Relaxed structures: Ia-3 Mg3P2(100) on Fd-3m Ge(100)

1 cell of Mg3P2(100) on 9 of Ge(100), with [010] along [011]; the film is strained by +0.3% and +0.3% in the plane and −0.2% along its normal. The learned potential PET-MAD placed the film on the substrate, for up to three pairs of terminations. DFT then relaxed up to 6 Å on each side of the interface, with the rest of the substrate held and the rest of the film rigid, and the same atoms of each slab alone.

The interface (144 Ge, 18 H, 96 Mg and 64 P atoms), relaxed in r2SCAN+rVV10:
322
Lattice="12.0024 0 0 0 12.0024 0 0 0 61.44" pbc="T T F"
H 1.194 2.016 6.654
H 2.812 2.007 6.659
H 5.195 2.016 6.654
H 6.813 2.007 6.659
H 9.196 2.016 6.654
H 10.814 2.007 6.659
H 1.194 6.016 6.654
H 2.812 6.008 6.659
H 5.195 6.016 6.654
H 6.813 6.008 6.659
H 9.196 6.016 6.654
H 10.814 6.008 6.659
H 1.194 10.017 6.654
H 2.812 10.009 6.659
H 5.195 10.017 6.654
H 6.813 10.009 6.659
H 9.196 10.017 6.654
H 10.814 10.009 6.659
Ge 0.005 2.009 7.598
Ge 4.006 2.009 7.598
Ge 8.007 2.009 7.598
Ge 0.005 6.01 7.598
Ge 4.006 6.01 7.598
Ge 8.007 6.01 7.598
Ge 0.005 10.011 7.598
Ge 4.006 10.011 7.598
Ge 8.007 10.011 7.598
Ge 0.003 0.008 8.975
Ge 4.004 0.008 8.975
Ge 8.005 0.008 8.975
Ge 0.003 4.009 8.975
Ge 4.004 4.009 8.975
Ge 8.005 4.009 8.975
Ge 0.003 8.01 8.975
Ge 4.004 8.01 8.975
Ge 8.005 8.01 8.975
Ge 2.004 0.005 10.384
Ge 6.004 0.005 10.384
Ge 10.005 0.005 10.384
Ge 2.004 4.005 10.384
Ge 6.004 4.005 10.384
Ge 10.005 4.005 10.384
Ge 2.004 8.006 10.384
Ge 6.004 8.006 10.384
Ge 10.005 8.006 10.384
Ge 2.001 2.004 11.805
Ge 6.002 2.004 11.805
Ge 10.003 2.004 11.805
Ge 2.001 6.005 11.805
Ge 6.002 6.005 11.805
Ge 10.003 6.005 11.805
Ge 2.001 10.006 11.805
Ge 6.002 10.006 11.805
Ge 10.003 10.006 11.805
Ge 0 2 13.222
Ge 4.001 2 13.222
Ge 8.002 2 13.222
Ge 0 6.001 13.222
Ge 4.001 6.001 13.222
Ge 8.002 6.001 13.222
Ge 0 10.002 13.222
Ge 4.001 10.002 13.222
Ge 8.002 10.002 13.222
Ge 0 0 14.637
Ge 4.001 0 14.637
Ge 8.002 0 14.637
Ge 0 4.001 14.637
Ge 4.001 4.001 14.637
Ge 8.002 4.001 14.637
Ge 0 8.002 14.637
Ge 4.001 8.002 14.637
Ge 8.002 8.002 14.637
Ge 2 0 16.051
Ge 6.001 0 16.051
Ge 10.002 0 16.051
Ge 2 4.001 16.051
Ge 6.001 4.001 16.051
Ge 10.002 4.001 16.051
Ge 2 8.002 16.051
Ge 6.001 8.002 16.051
Ge 10.002 8.002 16.051
Ge 2 2 17.465
Ge 6.001 2 17.465
Ge 10.002 2 17.465
Ge 2 6.001 17.465
Ge 6.001 6.001 17.465
Ge 10.002 6.001 17.465
Ge 2 10.002 17.465
Ge 6.001 10.002 17.465
Ge 10.002 10.002 17.465
Ge 0 2 18.88
Ge 4.001 2 18.88
Ge 8.002 2 18.88
Ge 0 6.001 18.88
Ge 4.001 6.001 18.88
Ge 8.002 6.001 18.88
Ge 0 10.002 18.88
Ge 4.001 10.002 18.88
Ge 8.002 10.002 18.88
Ge 0 0 20.294
Ge 4.001 0 20.294
Ge 8.002 0 20.294
Ge 0 4.001 20.294
Ge 4.001 4.001 20.294
Ge 8.002 4.001 20.294
Ge 0 8.002 20.294
Ge 4.001 8.002 20.294
Ge 8.002 8.002 20.294
Ge 2 0 21.709
Ge 6.001 0 21.709
Ge 10.002 0 21.709
Ge 2 4.001 21.709
Ge 6.001 4.001 21.709
Ge 10.002 4.001 21.709
Ge 2 8.002 21.709
Ge 6.001 8.002 21.709
Ge 10.002 8.002 21.709
Ge 2 2 23.123
Ge 6.001 2 23.123
Ge 10.002 2 23.123
Ge 2 6.001 23.123
Ge 6.001 6.001 23.123
Ge 10.002 6.001 23.123
Ge 2 10.002 23.123
Ge 6.001 10.002 23.123
Ge 10.002 10.002 23.123
Ge 8.011 2.021 24.519
Ge 7.992 5.92 24.52
Ge 11.996 6.04 24.479
Ge 8.008 9.929 24.505
Ge 0.009 10.02 24.539
Ge 4.006 2.027 24.564
Ge 11.996 1.977 24.553
Ge 3.99 6.026 24.606
Ge 4 10.057 24.583
Ge 11.995 4.056 25.837
Ge 8.205 11.976 25.8
Ge 7.962 7.902 25.891
Ge 11.969 7.999 25.899
Ge 3.894 3.992 26.027
Ge 7.927 3.964 26.02
Ge 3.988 8.071 26.025
Ge 0.04 11.986 26.025
Ge 4.038 0.07 26.06
Ge 6.3 11.879 27.218
Ge 10.04 4.061 27.27
Ge 9.941 8.061 27.28
Ge 1.841 4.009 27.434
Ge 1.916 8.069 27.363
Ge 5.876 4.028 27.493
Ge 6.046 7.945 27.45
Ge 10.02 11.873 27.48
Ge 1.972 0.14 27.577
Ge 10.414 2.061 28.633
Ge 6.333 1.857 28.68
Ge 9.897 6.075 28.677
Ge 6.901 9.918 28.706
Ge 2.026 6.063 28.801
Ge 1.302 10.034 28.76
Ge 9.456 9.855 28.931
Mg 4.313 10.677 28.912
Ge 5.818 6.005 28.97
Ge 1.331 2.169 29.06
P 8.238 2.744 29.806
P 11.879 6.226 29.939
P 4.99 0.71 30.289
P 2.929 9.367 30.446
Mg 8.035 5.261 30.564
Mg 4.004 5.681 31.113
Mg 3.179 2.129 31.223
Mg 6.841 10.748 31.206
Mg 1.185 7.888 31.341
Mg 9.97 7.999 31.285
Mg 0.974 10.914 31.289
Mg 9.816 1.65 31.429
Mg 6.659 1.942 31.795
Mg 0.506 4.736 31.794
Mg 3.913 10.969 32.092
P 4.917 3.587 32.654
P 8.425 6.455 32.742
P 8.271 0.254 32.826
P 11.579 9.366 32.772
P 2.167 0.501 32.911
P 10.951 3.267 32.898
P 2.245 6.253 32.925
P 5.58 9.407 32.916
Mg 6.757 4.859 34.007
Mg 3.854 8.023 34.078
Mg 9.845 10.68 34.091
Mg 0.66 2.058 34.177
Mg 9.926 5.133 34.294
Mg 7.084 7.957 34.316
Mg 3.935 1.714 34.376
Mg 0.626 7.643 34.414
Mg 6.631 11.082 34.444
Mg 9.491 1.894 34.517
Mg 3.566 4.824 34.514
Mg 1.003 10.835 34.503
P 11.275 0.383 35.555
P 5.279 6.382 35.551
P 2.279 3.102 35.835
P 8.274 3.665 35.831
P 2.279 9.104 35.832
P 8.277 9.664 35.835
P 5.279 0.381 36.118
P 11.277 6.382 36.113
Mg 7.023 1.941 37.188
Mg 1.027 4.83 37.189
Mg 9.527 7.934 37.187
Mg 3.53 10.824 37.191
Mg 0.645 1.631 37.267
Mg 6.641 5.136 37.269
Mg 3.914 7.631 37.267
Mg 9.905 11.132 37.268
Mg 3.838 2.018 37.584
Mg 9.831 4.745 37.583
Mg 0.72 8.018 37.58
Mg 6.723 10.749 37.586
P 2.28 0.384 38.821
P 8.279 0.382 38.82
P 5.56 3.384 38.82
P 11.561 3.383 38.818
P 2.275 6.383 38.82
P 8.276 6.383 38.818
P 4.994 9.38 38.819
P 10.996 9.382 38.817
Mg 0.72 10.749 40.05
Mg 9.836 2.018 40.053
Mg 3.83 4.749 40.055
Mg 6.723 8.018 40.057
Mg 6.647 1.633 40.37
Mg 0.635 5.134 40.371
Mg 9.916 7.63 40.369
Mg 9.534 10.823 40.448
Mg 3.91 11.129 40.37
Mg 1.025 1.942 40.45
Mg 7.024 4.83 40.45
Mg 3.523 7.935 40.453
P 11.28 0.381 41.521
P 5.274 6.384 41.525
P 8.28 3.103 41.803
P 2.275 3.662 41.806
P 8.28 9.103 41.806
P 2.273 9.666 41.802
P 5.276 0.381 42.083
P 11.28 6.383 42.089
Mg 9.915 1.63 43.238
Mg 3.526 1.933 43.158
Mg 9.531 4.823 43.162
Mg 3.904 5.131 43.239
Mg 6.647 7.632 43.238
Mg 1.022 7.942 43.159
Mg 7.028 10.832 43.16
Mg 0.64 11.137 43.24
Mg 6.721 2.016 43.551
Mg 0.722 4.747 43.556
Mg 9.839 8.019 43.555
Mg 3.829 10.746 43.554
P 2.275 0.382 44.789
P 8.276 0.382 44.791
P 4.995 3.381 44.787
P 10.996 3.379 44.79
P 2.278 6.383 44.791
P 8.281 6.385 44.791
P 5.559 9.384 44.789
P 11.561 9.385 44.791
Mg 0.722 2.017 46.028
Mg 6.721 4.748 46.021
Mg 3.835 8.019 46.024
Mg 9.831 10.75 46.026
Mg 3.915 1.629 46.34
Mg 9.912 5.127 46.341
Mg 0.646 7.635 46.341
Mg 6.636 11.135 46.342
Mg 9.524 1.934 46.424
Mg 3.533 4.822 46.419
Mg 7.026 7.943 46.421
Mg 1.023 10.831 46.421
P 11.275 0.383 47.496
P 5.279 6.382 47.492
P 2.279 3.102 47.776
P 8.274 3.665 47.773
P 2.279 9.104 47.774
P 8.277 9.664 47.776
P 5.279 0.381 48.059
P 11.277 6.382 48.054
Mg 1 4.826 49.126
Mg 9.58 7.947 49.051
Mg 7.119 1.891 49.204
Mg 6.56 5.006 49.165
Mg 3.943 7.709 49.193
Mg 3.442 10.87 49.176
Mg 0.719 1.658 49.29
Mg 9.817 11.129 49.268
Mg 6.708 10.586 49.424
Mg 3.825 2.216 49.455
Mg 9.823 4.753 49.491
Mg 0.759 7.979 49.546
P 8.224 6.394 50.643
P 11.508 3.431 50.721
P 2.353 6.356 50.74
P 11.015 9.338 50.734
P 8.041 0.224 50.9
P 2.534 0.51 50.881
P 5.604 3.208 50.928
P 4.947 9.544 50.895
Mg 5.261 0.388 51.286
Mg 10.04 1.679 51.697
Mg 0.556 11.095 51.676
Mg 6.785 8.167 51.997
Mg 6.85 4.997 52.168
Mg 3.75 7.741 52.228
Mg 9.768 7.694 52.175
Mg 0.892 4.894 52.307
Mg 3.834 4.409 52.499
Mg 9.505 10.847 52.644
Mg 1.171 1.9 52.775
P 11.29 0.358 53.341
P 5.315 6.35 53.559
P 8.464 8.932 53.815
P 2.09 3.762 54.02
Mg 6.924 7.519 54.846

The strained slab of Ia-3 Mg3P2(100) alone (96 Mg and 64 P atoms), relaxed in r2SCAN+rVV10:
160
Lattice="12.0024 0 0 0 12.0024 0 0 0 40.32" pbc="T T F"
Mg 3.62 11.247 7.056
P 8.444 3.025 7.89
P 2.107 9.816 8.122
P 5.202 0.418 8.393
P 11.261 6.428 8.569
Mg 9.365 4.898 9.112
Mg 1.04 7.94 9.329
Mg 6.677 2.371 9.386
Mg 9.617 1.936 9.663
Mg 6.792 11.054 9.722
Mg 3.686 1.776 9.79
Mg 0.79 11.049 9.759
Mg 3.772 10.619 9.935
Mg 0.478 5.108 10.233
Mg 10.011 7.67 10.261
Mg 5.293 6.386 10.647
P 4.95 3.544 11.034
P 8.036 6.264 11.073
P 2.499 6.53 11.054
P 5.605 9.238 11.062
P 8.222 0.398 11.214
P 11.056 3.339 11.248
P 11.543 9.422 11.23
P 2.32 0.366 11.307
Mg 9.8 10.784 12.42
Mg 0.73 2.006 12.478
Mg 6.737 4.553 12.488
Mg 3.844 8.174 12.521
Mg 3.439 4.871 12.75
Mg 9.842 5.115 12.659
Mg 0.732 7.625 12.689
Mg 3.999 1.744 12.784
Mg 9.555 1.934 12.83
Mg 7.106 7.902 12.78
Mg 6.619 11.072 12.758
Mg 0.975 10.817 12.903
P 11.279 0.379 13.911
P 5.282 6.379 13.907
P 2.283 3.098 14.191
P 8.278 3.661 14.188
P 2.283 9.1 14.189
P 8.28 9.66 14.191
P 5.282 0.378 14.474
P 11.281 6.378 14.469
Mg 7.027 1.938 15.544
Mg 1.03 4.827 15.546
Mg 9.531 7.931 15.544
Mg 3.534 10.82 15.548
Mg 0.649 1.627 15.624
Mg 6.644 5.132 15.626
Mg 3.918 7.628 15.623
Mg 9.909 11.129 15.624
Mg 3.841 2.014 15.941
Mg 9.834 4.741 15.939
Mg 0.723 8.014 15.937
Mg 6.726 10.745 15.942
P 2.283 0.38 17.177
P 8.283 0.378 17.177
P 5.564 3.38 17.177
P 11.564 3.38 17.175
P 2.278 6.38 17.177
P 8.28 6.38 17.175
P 4.998 9.376 17.176
P 10.999 9.378 17.173
Mg 9.84 2.014 18.41
Mg 3.834 4.745 18.412
Mg 6.727 8.015 18.414
Mg 0.724 10.745 18.406
Mg 6.651 1.63 18.726
Mg 0.639 5.13 18.727
Mg 9.919 7.627 18.725
Mg 3.914 11.125 18.727
Mg 1.028 1.938 18.807
Mg 7.028 4.827 18.807
Mg 3.527 7.932 18.809
Mg 9.537 10.82 18.805
P 11.284 0.378 19.878
P 5.278 6.38 19.882
P 8.284 3.099 20.159
P 2.279 3.659 20.162
P 8.284 9.099 20.162
P 2.277 9.662 20.158
P 5.28 0.377 20.44
P 11.284 6.379 20.445
Mg 3.53 1.93 21.514
Mg 9.535 4.819 21.518
Mg 1.026 7.939 21.515
Mg 7.032 10.828 21.516
Mg 9.919 1.626 21.594
Mg 3.908 5.128 21.595
Mg 6.65 7.629 21.594
Mg 0.643 11.133 21.596
Mg 6.724 2.013 21.907
Mg 0.725 4.744 21.913
Mg 9.842 8.015 21.911
Mg 3.833 10.743 21.91
P 2.279 0.378 23.145
P 8.279 0.378 23.147
P 4.998 3.377 23.144
P 10.999 3.375 23.146
P 2.281 6.379 23.147
P 8.284 6.381 23.148
P 5.563 9.381 23.145
P 11.565 9.381 23.147
Mg 0.726 2.014 24.384
Mg 6.725 4.744 24.377
Mg 3.838 8.016 24.38
Mg 9.835 10.747 24.382
Mg 3.918 1.625 24.696
Mg 9.915 5.124 24.697
Mg 0.65 7.631 24.697
Mg 6.64 11.132 24.698
Mg 9.528 1.931 24.78
Mg 3.536 4.819 24.775
Mg 7.03 7.939 24.777
Mg 1.026 10.828 24.777
P 5.282 6.379 25.848
P 11.279 0.379 25.852
P 2.283 3.098 26.133
P 8.278 3.661 26.129
P 2.283 9.1 26.13
P 8.28 9.66 26.133
P 5.282 0.378 26.416
P 11.281 6.378 26.41
Mg 9.584 7.943 27.407
Mg 1.003 4.823 27.482
Mg 6.564 5.003 27.522
Mg 3.946 7.705 27.55
Mg 3.446 10.866 27.533
Mg 0.723 1.655 27.646
Mg 7.123 1.888 27.561
Mg 9.821 11.125 27.625
Mg 3.829 2.212 27.811
Mg 9.826 4.749 27.848
Mg 6.712 10.583 27.78
Mg 0.763 7.976 27.902
P 8.227 6.39 29
P 11.511 3.427 29.078
P 2.357 6.353 29.097
P 11.019 9.335 29.091
P 2.537 0.507 29.237
P 8.045 0.221 29.257
P 5.608 3.205 29.284
P 4.951 9.541 29.251
Mg 5.265 0.384 29.642
Mg 0.56 11.092 30.032
Mg 10.043 1.676 30.053
Mg 6.789 8.164 30.353
Mg 6.854 4.993 30.525
Mg 9.772 7.691 30.531
Mg 3.754 7.738 30.584
Mg 0.895 4.891 30.664
Mg 3.837 4.406 30.856
Mg 9.508 10.843 31
Mg 1.175 1.896 31.132
P 11.294 0.355 31.697
P 5.319 6.346 31.915
P 8.468 8.929 32.172
P 2.094 3.759 32.377
Mg 6.927 7.515 33.203

The interface (144 Ge, 18 H, 96 Mg and 64 P atoms), relaxed in r2SCAN+rVV10:
322
Lattice="12.0024 0 0 0 12.0024 0 0 0 61.44" pbc="T T F"
H 1.194 2.016 6.617
H 2.812 2.007 6.622
H 5.195 2.016 6.617
H 6.813 2.007 6.622
H 9.196 2.016 6.617
H 10.814 2.007 6.622
H 1.194 6.016 6.617
H 2.812 6.008 6.622
H 5.195 6.016 6.617
H 6.813 6.008 6.622
H 9.196 6.016 6.617
H 10.814 6.008 6.622
H 1.194 10.017 6.617
H 2.812 10.009 6.622
H 5.195 10.017 6.617
H 6.813 10.009 6.622
H 9.196 10.017 6.617
H 10.814 10.009 6.622
Ge 0.005 2.009 7.561
Ge 4.006 2.009 7.561
Ge 8.007 2.009 7.561
Ge 0.005 6.01 7.561
Ge 4.006 6.01 7.561
Ge 8.007 6.01 7.561
Ge 0.005 10.011 7.561
Ge 4.006 10.011 7.561
Ge 8.007 10.011 7.561
Ge 0.003 0.008 8.938
Ge 4.004 0.008 8.938
Ge 8.005 0.008 8.938
Ge 0.003 4.009 8.938
Ge 4.004 4.009 8.938
Ge 8.005 4.009 8.938
Ge 0.003 8.01 8.938
Ge 4.004 8.01 8.938
Ge 8.005 8.01 8.938
Ge 2.004 0.005 10.347
Ge 6.004 0.005 10.347
Ge 10.005 0.005 10.347
Ge 2.004 4.005 10.347
Ge 6.004 4.005 10.347
Ge 10.005 4.005 10.347
Ge 2.004 8.006 10.347
Ge 6.004 8.006 10.347
Ge 10.005 8.006 10.347
Ge 2.001 2.004 11.768
Ge 6.002 2.004 11.768
Ge 10.003 2.004 11.768
Ge 2.001 6.005 11.768
Ge 6.002 6.005 11.768
Ge 10.003 6.005 11.768
Ge 2.001 10.006 11.768
Ge 6.002 10.006 11.768
Ge 10.003 10.006 11.768
Ge 0 2 13.185
Ge 4.001 2 13.185
Ge 8.002 2 13.185
Ge 0 6.001 13.185
Ge 4.001 6.001 13.185
Ge 8.002 6.001 13.185
Ge 0 10.002 13.185
Ge 4.001 10.002 13.185
Ge 8.002 10.002 13.185
Ge 0 0 14.6
Ge 4.001 0 14.6
Ge 8.002 0 14.6
Ge 0 4.001 14.6
Ge 4.001 4.001 14.6
Ge 8.002 4.001 14.6
Ge 0 8.002 14.6
Ge 4.001 8.002 14.6
Ge 8.002 8.002 14.6
Ge 2 0 16.014
Ge 6.001 0 16.014
Ge 10.002 0 16.014
Ge 2 4.001 16.014
Ge 6.001 4.001 16.014
Ge 10.002 4.001 16.014
Ge 2 8.002 16.014
Ge 6.001 8.002 16.014
Ge 10.002 8.002 16.014
Ge 2 2 17.428
Ge 6.001 2 17.428
Ge 10.002 2 17.428
Ge 2 6.001 17.428
Ge 6.001 6.001 17.428
Ge 10.002 6.001 17.428
Ge 2 10.002 17.428
Ge 6.001 10.002 17.428
Ge 10.002 10.002 17.428
Ge 0 2 18.843
Ge 4.001 2 18.843
Ge 8.002 2 18.843
Ge 0 6.001 18.843
Ge 4.001 6.001 18.843
Ge 8.002 6.001 18.843
Ge 0 10.002 18.843
Ge 4.001 10.002 18.843
Ge 8.002 10.002 18.843
Ge 0 0 20.258
Ge 4.001 0 20.258
Ge 8.002 0 20.258
Ge 0 4.001 20.258
Ge 4.001 4.001 20.258
Ge 8.002 4.001 20.258
Ge 0 8.002 20.258
Ge 4.001 8.002 20.258
Ge 8.002 8.002 20.258
Ge 2 0 21.672
Ge 6.001 0 21.672
Ge 10.002 0 21.672
Ge 2 4.001 21.672
Ge 6.001 4.001 21.672
Ge 10.002 4.001 21.672
Ge 2 8.002 21.672
Ge 6.001 8.002 21.672
Ge 10.002 8.002 21.672
Ge 2 2 23.087
Ge 6.001 2 23.087
Ge 10.002 2 23.087
Ge 2 6.001 23.087
Ge 6.001 6.001 23.087
Ge 10.002 6.001 23.087
Ge 2 10.002 23.087
Ge 6.001 10.002 23.087
Ge 10.002 10.002 23.087
Ge 7.978 5.932 24.444
Ge 0.001 1.914 24.496
Ge 3.996 1.996 24.482
Ge 8.015 2.026 24.503
Ge 11.994 5.963 24.508
Ge 3.999 10.005 24.534
Ge 8.013 10.03 24.486
Ge 0.005 10.067 24.519
Ge 4.005 6.034 24.575
Ge 7.944 7.935 25.772
Ge 4.097 0.027 25.914
Ge 8.079 0.027 25.89
Ge 11.926 3.904 25.854
Ge 3.964 3.962 25.934
Ge 0.15 8.033 25.854
Ge 8.005 4.034 25.959
Ge 0.035 0.007 26.076
Ge 3.905 8.052 26.068
Ge 10.043 7.886 27.044
Ge 6.135 0.029 27.332
Ge 1.862 4.173 27.285
Ge 5.97 3.676 27.363
Ge 10.011 3.916 27.391
Ge 6.021 8.137 27.379
Ge 2.151 11.874 27.383
Ge 9.961 0.102 27.525
Ge 1.904 8.067 27.666
Ge 2.325 2.097 28.416
Ge 5.977 5.874 28.389
Ge 9.078 9.9 28.396
Ge 10.81 5.91 28.648
Ge 6.572 10.107 28.845
Mg 11.721 9.38 28.935
Ge 6.668 1.858 28.985
Ge 9.317 2.087 28.959
Ge 1.349 5.935 28.987
Mg 8.574 7.13 29.145
Ge 2.511 10.239 29.243
P 3.551 2.563 30.2
P 0.496 11.38 30.155
P 7.02 5.671 30.346
P 9.682 8.892 30.518
Mg 10.903 1.22 31.128
Mg 8.42 3.712 31.286
Mg 11.248 6.828 31.26
Mg 5.116 4.364 31.4
Mg 7.793 10.367 31.411
Mg 2.102 0.765 31.451
Mg 1.978 4.237 31.542
Mg 5.232 1.133 31.585
Mg 8.074 7.245 32.133
Mg 11.283 10.166 32.071
P 0.57 2.405 32.738
P 9.695 5.462 32.795
P 9.48 11.804 32.788
P 6.602 2.853 32.864
P 3.594 5.534 32.931
P 0.578 8.248 32.884
P 6.645 8.928 33.047
P 3.709 11.698 32.966
Mg 2.055 10.026 34.044
Mg 5.18 7.178 34.099
Mg 7.923 1.206 34.205
Mg 11.301 4.036 34.181
Mg 2.384 1.282 34.438
Mg 2.05 6.859 34.439
Mg 11.154 0.896 34.476
Mg 4.838 3.972 34.467
Mg 8.055 4.368 34.525
Mg 10.876 7.243 34.457
Mg 8.389 10.027 34.483
Mg 5.173 10.366 34.508
P 9.612 2.616 35.605
P 3.609 8.622 35.601
P 0.328 5.622 35.886
P 6.33 5.622 35.883
P 0.891 11.617 35.882
P 6.89 11.62 35.886
P 3.608 2.618 36.163
P 9.61 8.622 36.169
Mg 5.161 0.868 37.238
Mg 2.057 4.37 37.24
Mg 8.05 6.873 37.242
Mg 11.17 10.367 37.239
Mg 8.358 1.246 37.319
Mg 10.86 3.989 37.318
Mg 4.857 7.258 37.318
Mg 2.362 9.984 37.32
Mg 1.971 1.172 37.633
Mg 5.244 4.063 37.631
Mg 11.246 7.181 37.635
Mg 7.975 10.066 37.636
P 6.608 2.337 38.867
P 0.609 2.902 38.869
P 3.609 5.618 38.871
P 9.613 5.623 38.871
P 6.606 8.338 38.87
P 0.61 8.903 38.871
P 3.609 11.619 38.869
P 9.611 11.622 38.871
Mg 11.247 1.177 40.104
Mg 7.975 4.063 40.101
Mg 1.975 7.173 40.106
Mg 5.245 10.066 40.108
Mg 4.857 1.257 40.42
Mg 2.36 3.978 40.422
Mg 8.355 7.254 40.421
Mg 10.862 9.991 40.421
Mg 8.05 0.875 40.499
Mg 11.17 4.368 40.501
Mg 5.162 6.866 40.504
Mg 2.056 10.367 40.501
P 9.61 2.621 41.572
P 3.61 8.617 41.576
P 0.888 5.619 41.856
P 6.892 5.616 41.853
P 0.329 11.624 41.854
P 6.329 11.624 41.856
P 3.609 2.621 42.139
P 9.61 8.619 42.134
Mg 2.049 0.872 43.213
Mg 5.169 4.365 43.209
Mg 11.162 6.87 43.209
Mg 8.058 10.371 43.211
Mg 10.859 1.256 43.288
Mg 8.363 3.983 43.291
Mg 2.357 7.248 43.289
Mg 4.858 9.99 43.289
Mg 5.245 1.18 43.605
Mg 1.974 4.065 43.607
Mg 7.972 7.173 43.604
Mg 11.245 10.064 43.602
P 0.605 2.337 44.841
P 6.611 2.902 44.842
P 3.609 5.621 44.842
P 9.611 5.618 44.84
P 0.607 8.338 44.838
P 6.611 8.903 44.84
P 3.611 11.624 44.842
P 9.611 11.619 44.841
Mg 7.976 1.172 46.076
Mg 11.246 4.065 46.078
Mg 5.245 7.178 46.075
Mg 1.974 10.065 46.071
Mg 2.353 1.252 46.392
Mg 4.861 3.99 46.391
Mg 10.858 7.258 46.39
Mg 8.361 9.98 46.392
Mg 11.163 0.865 46.474
Mg 8.058 4.366 46.472
Mg 2.049 6.876 46.47
Mg 5.169 10.369 46.472
P 9.612 2.616 47.547
P 3.609 8.622 47.543
P 0.328 5.622 47.827
P 6.33 5.622 47.824
P 0.891 11.617 47.823
P 6.89 11.62 47.827
P 3.608 2.618 48.105
P 9.61 8.622 48.11
Mg 5.176 0.898 49.119
Mg 2.04 4.337 49.118
Mg 4.887 7.291 49.202
Mg 2.333 9.951 49.207
Mg 8.361 1.218 49.279
Mg 10.859 4.019 49.277
Mg 8.072 6.836 49.356
Mg 11.151 10.401 49.355
Mg 5.234 4.088 49.545
Mg 1.986 1.146 49.55
Mg 11.199 7.216 49.559
Mg 8.023 10.024 49.556
P 6.532 2.371 50.791
P 0.684 2.869 50.791
P 3.601 5.635 50.831
P 9.708 5.625 50.819
P 6.535 8.343 50.823
P 0.68 8.897 50.829
P 3.62 11.603 50.836
P 9.512 11.613 50.818
Mg 10.933 1.397 51.79
Mg 8.288 3.838 51.796
Mg 1.476 6.794 51.805
Mg 5.757 10.443 51.807
Mg 4.918 1.214 52.273
Mg 2.312 4.017 52.266
Mg 4.882 7.259 52.263
Mg 2.343 9.971 52.265
Mg 8.201 0.836 52.628
Mg 11.032 4.398 52.619
P 9.616 2.617 53.494
P 0.967 5.292 53.851
P 6.267 11.934 53.853
P 3.606 8.607 54.02
Mg 2.054 7.037 54.88
Mg 5.083 10.253 54.876
